Relaxed structures from a DFT study of the Ga vacancy at the As core of the 90° Shockley partial in GaAs (F-43m)

They can include metastable forms and reference structures, such as a clean host or a free molecule. Learned potentials proposed many of the starting structures, and made any amorphous part.

The defect in the dipole's cell (As288Ga287, net moment 1 μB), relaxed in r2SCAN:
575
Lattice="19.6274 -19.6999 0.0151 21.968 19.6999 -0.0305 0 0 16.0337" pbc="T T T"
As 22.612 -13.539 0.006
As 10.989 -10.213 0.009
As 17.972 -10.238 0.007
As 24.871 -10.243 0.004
Ga 20.291 -9.426 0.007
As 20.332 -6.967 0.012
As 27.198 -7.008 0.008
Ga 29.507 -6.231 0.018
Ga 8.594 -6.109 0.009
Ga 15.715 -6.126 0.005
Ga 22.651 -6.146 0.013
As 29.566 -3.786 0.035
As 15.847 -3.67 0.005
As 22.782 -3.684 0.018
As 8.498 -3.649 0.011
Ga 3.793 -2.863 0.005
Ga 18.214 -2.859 0.019
Ga 25.107 -2.856 0.015
As 18.572 -0.416 0.025
As 25.641 -0.426 0.005
Ga 1.071 0.42 0.015
Ga 20.913 0.422 0.032
Ga 28.104 0.404 0.002
As 21.165 2.874 0.014
As 28.285 2.86 0.014
As 35.435 2.862 0.012
As 14.361 2.996 -0.002
Ga 16.65 3.748 0.006
Ga 23.501 3.703 0.021
As 16.714 6.182 0.006
As 23.597 6.162 0.007
As 30.616 6.166 0.008
Ga 19.009 6.991 0
Ga 25.931 6.972 0.014
Ga 32.952 7.003 -0.007
As 12.13 9.397 -0.011
As 19.022 9.438 -0.004
As 25.951 9.439 -0.004
Ga 14.439 10.159 -0.005
Ga 21.319 10.267 -0.01
Ga 28.274 10.273 0.001
As 14.422 12.583 0.006
As 21.271 12.724 -0.02
As 28.241 12.739 -0.016
Ga 23.574 13.548 -0.021
Ga 31.898 -3.087 0.148
As 3.425 -0.412 0.068
Ga 7.886 0.413 0.061
Ga 30.7 3.697 0.153
Ga 13.904 0.613 0.263
As 32.386 -0.7 0.764
Ga 11.638 0.61 1.316
As 34.689 -0.65 1.737
Ga 12.18 -6.042 1.944
As 12.242 -3.558 1.857
As 10.969 2.929 1.9
As 16.959 -16.81 2.004
Ga 19.264 -15.983 2.01
As 19.157 -13.531 2.009
As 26.036 -13.508 1.992
Ga 14.491 -12.692 2.007
Ga 21.462 -12.715 2.009
As 21.431 -10.262 2.01
As 28.297 -10.269 1.995
As 14.486 -10.218 2.004
Ga 30.605 -9.521 2.006
Ga 9.819 -9.372 2.022
Ga 16.816 -9.406 2.014
Ga 23.732 -9.443 2.012
As 30.597 -7.1 2.016
As 23.759 -6.996 2.016
As 9.828 -6.88 2.01
As 16.859 -6.941 2.023
Ga 26.061 -6.207 2.013
Ga 19.198 -6.136 2.021
As 26.124 -3.763 2.02
As 5.011 -3.664 2.018
As 19.34 -3.677 2.033
Ga 28.419 -3.051 2.046
Ga 35.117 -3.069 1.963
Ga 14.689 -2.808 1.987
Ga 21.687 -2.845 2.031
As 22.068 -0.404 2.028
Ga 17.514 0.422 2.041
Ga 24.467 0.416 2.023
Ga 39.212 0.434 1.98
As 31.844 2.666 2.019
As 4.224 2.876 1.996
As 17.729 2.875 2.012
As 24.677 2.872 2.011
Ga 27.055 3.645 2.02
Ga 20.038 3.703 2.016
Ga 34.075 3.681 1.975
Ga 6.48 3.755 1.962
Ga 13.216 3.817 1.976
As 27.114 6.129 2.006
As 13.27 6.232 2.005
As 20.136 6.157 2.006
As 34.142 6.162 1.979
Ga 8.695 7.003 1.951
Ga 15.577 6.981 2.012
Ga 22.447 6.988 2.008
Ga 29.455 6.966 2.029
As 15.577 9.415 2.02
As 22.474 9.448 1.997
As 29.464 9.453 2.005
Ga 17.867 10.239 2.001
Ga 24.79 10.273 1.998
As 17.821 12.687 1.994
As 24.754 12.736 1.987
Ga 20.103 13.53 1.986
Ga 27.072 13.574 1.993
As 19.981 15.986 1.973
Ga 22.262 16.822 1.973
As 21.917 19.278 1.984
Ga 32.911 -6.419 2.052
As 32.919 -4.026 2.097
Ga 7.334 -2.794 2.058
As 28.933 -0.655 2.119
As 15.211 -0.396 2.071
Ga 4.617 0.429 2.059
As 7.009 -0.342 2.2
As 31.257 -0.476 2.942
As 11.763 -0.359 3.657
Ga 31.655 -2.887 3.825
Ga 11.182 -2.752 3.917
As 37.98 -0.422 3.921
Ga 35.55 0.423 3.889
As 35.375 2.881 3.944
Ga 30.661 3.586 3.939
Ga 9.856 3.801 3.93
As 9.843 6.229 3.948
As 20.424 -16.818 4.012
Ga 22.715 -15.988 4.017
As 15.666 -13.535 4.006
As 22.61 -13.538 4.014
Ga 17.987 -12.713 4.013
Ga 24.902 -12.716 4.011
As 17.973 -10.251 4.013
As 24.866 -10.271 4.014
As 10.985 -10.237 4.021
Ga 27.162 -9.471 4.006
Ga 13.308 -9.372 4.001
Ga 20.292 -9.432 4.016
As 20.343 -6.973 4.02
As 27.169 -7.037 4.016
As 13.33 -6.883 3.983
Ga 29.477 -6.308 4.026
Ga 15.689 -6.101 4.023
Ga 22.66 -6.142 4.025
Ga 8.67 -5.998 4.022
As 29.485 -3.893 4.033
As 36.208 -3.767 4.017
As 22.806 -3.685 4.032
As 15.792 -3.634 4.035
As 8.691 -3.488 4.027
Ga 3.769 -2.875 4.011
Ga 18.18 -2.844 4.027
As 3.42 -0.42 4.016
Ga 1.091 0.426 3.993
Ga 20.912 0.423 4.036
As 28.236 2.828 4.027
As 14.296 2.877 3.965
As 21.177 2.875 4.013
As 7.569 2.994 3.988
Ga 16.595 3.688 4.009
Ga 23.516 3.701 4.012
Ga 37.714 3.7 3.966
As 16.687 6.14 4.014
As 30.62 6.092 4.034
As 23.61 6.165 4.004
Ga 12.136 7.01 4.007
Ga 18.989 6.964 4.009
Ga 25.945 6.983 3.999
Ga 32.943 6.97 3.985
As 12.125 9.433 4.011
As 19.01 9.416 4.002
As 25.975 9.458 3.996
Ga 14.435 10.188 4.04
Ga 21.308 10.253 4
Ga 28.304 10.309 4.003
As 21.262 12.711 3.989
As 28.302 12.795 3.992
Ga 16.668 13.484 4.003
Ga 23.564 13.536 3.988
As 23.438 15.992 3.978
Ga 18.815 16.833 3.968
Ga 25.135 -2.857 4.052
As 18.548 -0.402 4.08
As 25.564 -0.421 4.057
Ga 14.068 0.411 4.06
Ga 27.967 0.373 4.138
As 14.406 12.614 4.068
Ga 8.049 0.607 4.274
Ga 10.309 0.603 5.341
As 34.451 -0.489 5.865
Ga 39.188 0.424 5.914
As 10.942 2.922 5.913
As 16.939 -16.816 5.999
Ga 19.251 -15.989 6.012
As 19.154 -13.532 6.018
As 26.039 -13.503 6.027
Ga 14.478 -12.718 6.007
Ga 21.462 -12.712 6.02
As 21.439 -10.254 6.021
As 28.306 -10.262 6.007
As 14.474 -10.241 6.001
Ga 30.609 -9.488 6.03
Ga 9.817 -9.384 6.022
Ga 16.807 -9.427 6.013
Ga 23.743 -9.423 6.016
As 30.59 -7.062 6.043
As 16.856 -6.963 6.012
As 23.79 -6.968 6.025
As 9.827 -6.891 6.024
Ga 26.102 -6.151 6.024
Ga 32.838 -6.176 6.017
Ga 19.193 -6.15 6.019
Ga 12.176 -6.047 6.007
As 4.988 -3.692 6.008
As 19.331 -3.693 6.019
As 26.249 -3.696 6.042
As 32.724 -3.712 5.967
As 12.232 -3.557 6.007
Ga 21.673 -2.86 6.024
Ga 28.576 -2.871 6.045
Ga 34.981 -2.92 5.964
Ga 7.3 -2.815 6.011
As 22.032 -0.415 6.027
Ga 4.455 0.427 6.046
Ga 24.373 0.425 6.013
As 4.224 2.884 6.007
As 17.712 2.867 6.017
As 24.66 2.877 6.015
Ga 34.185 3.637 5.997
Ga 13.237 3.714 5.977
Ga 20.034 3.689 6.013
Ga 27.029 3.687 6
Ga 6.491 3.759 6.018
As 20.134 6.148 6.011
As 34.121 6.123 5.991
As 13.259 6.16 5.995
As 27.096 6.153 6.009
Ga 8.704 7.002 5.968
Ga 15.559 6.955 6.02
Ga 22.448 6.976 6.007
Ga 29.442 6.96 6.015
As 15.574 9.395 6.033
As 22.472 9.436 6.002
As 29.463 9.448 6.008
Ga 17.866 10.224 6.005
Ga 24.788 10.257 5.999
As 17.824 12.67 5.995
As 24.746 12.719 5.99
Ga 20.101 13.533 5.989
Ga 27.062 13.551 5.989
As 19.98 15.993 5.97
Ga 22.262 16.83 5.978
As 21.927 19.288 5.958
Ga 14.65 -2.782 6.061
As 29.294 -0.493 6.067
As 6.748 -0.401 6.098
Ga 17.354 0.423 6.078
As 31.819 2.79 6.066
As 14.952 -0.333 6.201
Ga 32.069 0.369 6.512
As 10.187 -0.388 7.662
Ga 35.741 0.375 7.797
As 36.166 -3.777 7.949
Ga 10.82 -2.779 7.917
As 38.089 -0.43 7.916
Ga 27.899 0.38 7.917
Ga 9.872 3.773 7.931
As 20.416 -16.821 8.016
Ga 22.708 -15.991 8.022
As 15.66 -13.535 8.016
As 22.614 -13.536 8.022
Ga 17.983 -12.711 8.021
Ga 24.897 -12.679 8.018
As 10.977 -10.253 8.028
As 17.964 -10.249 8.022
As 24.874 -10.238 8.021
Ga 13.309 -9.416 8.009
Ga 20.285 -9.431 8.023
Ga 27.177 -9.442 8.011
As 20.331 -6.972 8.027
As 27.196 -6.998 8.03
As 13.355 -6.939 7.989
Ga 29.497 -6.222 8.048
Ga 8.594 -6.113 8.028
Ga 15.706 -6.139 8.019
Ga 22.65 -6.147 8.026
As 8.5 -3.653 8.03
As 15.839 -3.681 8.018
As 22.786 -3.69 8.029
Ga 3.792 -2.862 8.021
Ga 18.204 -2.867 8.026
Ga 25.111 -2.856 8.017
As 18.558 -0.424 8.026
As 25.504 -0.417 7.999
Ga 1.068 0.42 8.024
Ga 20.89 0.423 8.012
As 28.161 2.837 8.016
As 35.401 2.825 7.99
As 7.623 2.888 8
As 21.167 2.871 8.019
As 14.366 2.996 8.014
Ga 16.655 3.746 8.021
Ga 23.505 3.701 8.016
Ga 37.72 3.704 7.983
As 30.599 6.096 8.029
As 9.84 6.205 7.966
As 16.718 6.18 8.021
As 23.598 6.159 8.016
Ga 12.14 6.978 7.996
Ga 19.014 6.99 8.016
Ga 25.93 6.97 8.016
Ga 32.932 6.951 8
As 12.129 9.407 8.003
As 19.024 9.438 8.012
As 25.953 9.436 8.009
Ga 14.412 10.242 8.009
Ga 21.321 10.265 8.005
Ga 28.278 10.26 8.012
As 14.361 12.694 8.011
As 21.27 12.723 7.994
As 28.245 12.729 8
Ga 16.656 13.482 7.979
Ga 23.574 13.545 7.994
As 23.454 16.003 7.982
Ga 18.79 16.812 7.956
As 29.559 -3.778 8.076
As 3.423 -0.411 8.082
Ga 7.891 0.415 8.082
Ga 30.548 3.6 8.062
Ga 31.854 -3.035 8.169
Ga 13.908 0.614 8.281
As 32.331 -0.662 8.805
Ga 11.644 0.611 9.333
As 34.655 -0.61 9.759
As 12.243 -3.564 9.873
Ga 39.177 0.426 9.947
As 10.973 2.93 9.916
As 16.954 -16.815 10.005
Ga 19.262 -15.986 10.018
As 19.155 -13.533 10.022
As 26.039 -13.506 10.007
Ga 14.46 -12.744 10.024
Ga 21.461 -12.714 10.023
As 14.462 -10.258 10.021
As 21.433 -10.259 10.025
As 28.302 -10.265 10.011
Ga 30.613 -9.52 10.022
Ga 9.816 -9.388 10.037
Ga 16.797 -9.431 10.029
Ga 23.736 -9.433 10.028
As 30.605 -7.098 10.031
As 16.844 -6.962 10.037
As 23.768 -6.982 10.032
As 9.827 -6.892 10.027
Ga 19.183 -6.15 10.033
Ga 26.073 -6.174 10.031
Ga 12.178 -6.05 9.959
As 5.011 -3.665 10.03
As 19.32 -3.69 10.043
As 26.165 -3.72 10.034
Ga 35.085 -3.027 9.995
Ga 21.663 -2.858 10.031
Ga 14.69 -2.812 10.002
As 28.743 -0.47 10.03
As 21.983 -0.409 10.029
Ga 24.334 0.427 9.993
As 4.226 2.876 10.01
As 17.736 2.868 10.025
As 24.644 2.874 10.028
Ga 34.126 3.569 10.007
Ga 20.046 3.695 10.029
Ga 27.013 3.672 10.037
Ga 6.482 3.756 9.978
Ga 13.22 3.817 9.992
As 27.092 6.142 10.027
As 34.091 6.075 10.001
As 13.273 6.234 10.019
As 20.142 6.151 10.021
Ga 29.44 6.943 10.043
Ga 8.698 7.006 9.967
Ga 15.576 6.993 10.015
Ga 22.452 6.981 10.023
As 15.571 9.434 10.009
As 22.476 9.442 10.012
As 29.463 9.435 10.02
Ga 17.864 10.248 10.01
Ga 24.792 10.267 10.013
As 17.81 12.698 9.994
As 24.755 12.732 10.001
Ga 20.096 13.533 9.992
Ga 27.072 13.572 10.005
As 19.964 15.99 9.965
Ga 22.249 16.822 9.974
As 21.893 19.277 9.977
Ga 32.889 -6.314 10.1
Ga 28.466 -2.929 10.06
Ga 7.334 -2.794 10.073
As 15.218 -0.399 10.087
Ga 4.617 0.429 10.073
Ga 17.523 0.415 10.057
As 31.683 2.769 10.131
As 32.848 -3.89 10.197
As 7.007 -0.341 10.216
Ga 30.978 0.405 10.522
As 11.768 -0.359 11.672
Ga 11.184 -2.752 11.931
As 38.025 -0.428 11.931
Ga 35.63 0.415 11.908
Ga 9.856 3.799 11.945
As 20.42 -16.82 12.021
Ga 22.712 -15.991 12.029
As 15.666 -13.539 12.024
As 22.608 -13.543 12.027
Ga 17.988 -12.716 12.026
Ga 24.899 -12.722 12.025
As 10.981 -10.252 12.036
As 17.967 -10.256 12.028
As 24.86 -10.278 12.029
Ga 27.157 -9.484 12.02
Ga 13.304 -9.381 12.017
Ga 20.286 -9.439 12.03
As 27.156 -7.052 12.032
As 20.329 -6.981 12.033
As 13.327 -6.89 11.999
Ga 29.467 -6.345 12.032
Ga 22.642 -6.153 12.034
Ga 15.686 -6.106 12.039
Ga 8.669 -5.997 12.035
As 29.454 -3.929 12.037
As 36.218 -3.762 12.021
As 22.767 -3.698 12.039
As 8.692 -3.487 12.041
Ga 3.765 -2.875 12.02
Ga 25.083 -2.878 12.037
Ga 18.176 -2.848 12.045
As 3.41 -0.421 12.023
As 25.349 -0.424 12.043
Ga 1.078 0.424 11.992
Ga 27.642 0.405 11.993
As 14.298 2.875 11.98
As 21.174 2.873 12.039
As 35.4 2.862 11.994
As 7.569 2.993 12.004
Ga 16.598 3.685 12.019
Ga 23.511 3.699 12.042
Ga 37.738 3.7 11.979
As 16.689 6.138 12.015
As 9.844 6.226 11.963
As 23.607 6.163 12.03
Ga 12.138 7.005 12.022
Ga 18.991 6.96 12.02
Ga 25.94 6.982 12.034
Ga 32.941 6.951 12.018
As 12.13 9.427 12.025
As 19.011 9.414 12.008
As 25.972 9.457 12.018
Ga 14.441 10.179 12.036
Ga 21.309 10.252 12.012
Ga 28.3 10.311 12.014
As 21.261 12.711 11.996
As 28.3 12.797 12.004
Ga 16.679 13.485 12.015
Ga 23.562 13.535 11.998
As 23.435 15.992 11.981
Ga 18.83 16.823 11.977
As 15.789 -3.639 12.052
As 18.546 -0.405 12.108
Ga 14.074 0.408 12.076
Ga 20.906 0.421 12.074
As 28.154 2.829 12.068
Ga 30.57 3.622 12.137
As 30.596 6.111 12.079
As 14.422 12.604 12.059
Ga 31.666 -3.054 12.206
Ga 8.048 0.605 12.291
As 31.138 -0.655 12.817
Ga 10.306 0.601 13.35
As 28.868 -0.644 13.84
Ga 39.214 0.428 13.94
As 10.941 2.919 13.928
As 16.947 -16.815 14.02
Ga 19.257 -15.992 14.026
As 19.154 -13.536 14.033
As 26.035 -13.508 14.042
Ga 14.504 -12.692 14.03
Ga 21.46 -12.721 14.034
As 21.428 -10.265 14.036
As 28.304 -10.272 14.022
As 14.486 -10.221 14.019
Ga 30.609 -9.504 14.045
Ga 9.819 -9.374 14.036
Ga 16.817 -9.416 14.031
Ga 23.729 -9.445 14.032
As 16.86 -6.955 14.03
As 23.755 -6.997 14.039
As 9.828 -6.884 14.036
Ga 26.06 -6.211 14.04
Ga 19.194 -6.145 14.037
Ga 12.178 -6.042 14.022
As 26.132 -3.766 14.048
As 4.984 -3.69 14.02
As 19.329 -3.689 14.039
As 12.234 -3.554 14.023
Ga 28.435 -3.054 14.038
Ga 21.667 -2.858 14.048
Ga 35.066 -2.944 14.015
Ga 7.297 -2.814 14.024
As 34.717 -0.475 13.98
As 4.218 2.881 14.022
As 17.71 2.87 14.035
Ga 13.235 3.711 13.992
Ga 20.032 3.689 14.037
Ga 34.242 3.697 14.045
Ga 6.486 3.755 14.032
As 20.131 6.149 14.03
As 13.258 6.155 14.011
As 27.096 6.151 14.047
As 34.154 6.166 14.021
Ga 15.564 6.939 14.025
Ga 8.702 6.993 13.983
Ga 22.445 6.977 14.03
As 15.584 9.373 14.028
As 22.468 9.438 14.019
As 29.456 9.474 14.024
Ga 17.872 10.214 14.015
Ga 24.785 10.26 14.019
As 17.838 12.66 14.001
As 24.742 12.722 14.006
Ga 20.112 13.53 14.002
Ga 27.059 13.553 14.003
As 19.996 15.989 13.981
Ga 22.275 16.828 13.989
As 21.944 19.287 13.973
As 30.601 -7.079 14.052
Ga 32.898 -6.322 14.071
As 32.868 -3.891 14.116
Ga 14.654 -2.78 14.079
As 6.741 -0.401 14.11
As 22.036 -0.415 14.078
Ga 4.446 0.423 14.058
Ga 17.36 0.425 14.105
Ga 24.378 0.433 14.099
As 24.656 2.881 14.059
Ga 27.024 3.678 14.075
Ga 29.429 6.999 14.055
As 14.957 -0.332 14.221
As 31.905 2.874 14.159
Ga 32.486 0.494 14.497
As 10.184 -0.387 15.675
Ga 10.819 -2.777 15.932
Ga 35.888 0.421 15.914
Ga 9.868 3.768 15.946
As 20.414 -16.821 16.037
Ga 22.706 -15.994 16.04
As 15.681 -13.515 16.037
Ga 17.997 -12.7 16.039
Ga 24.895 -12.684 16.035
Ga 27.177 -9.45 16.027
Ga 13.323 -9.391 16.026
As 13.363 -6.919 16.006
As 36.238 -3.808 15.98
As 38.186 -0.432 15.978
As 7.618 2.885 16.016
Ga 37.74 3.722 16.008
As 9.835 6.198 15.983
Ga 12.135 6.97 16.013
Ga 16.689 13.449 15.999
As 23.455 16.005 16.002
Ga 18.844 16.804 15.988
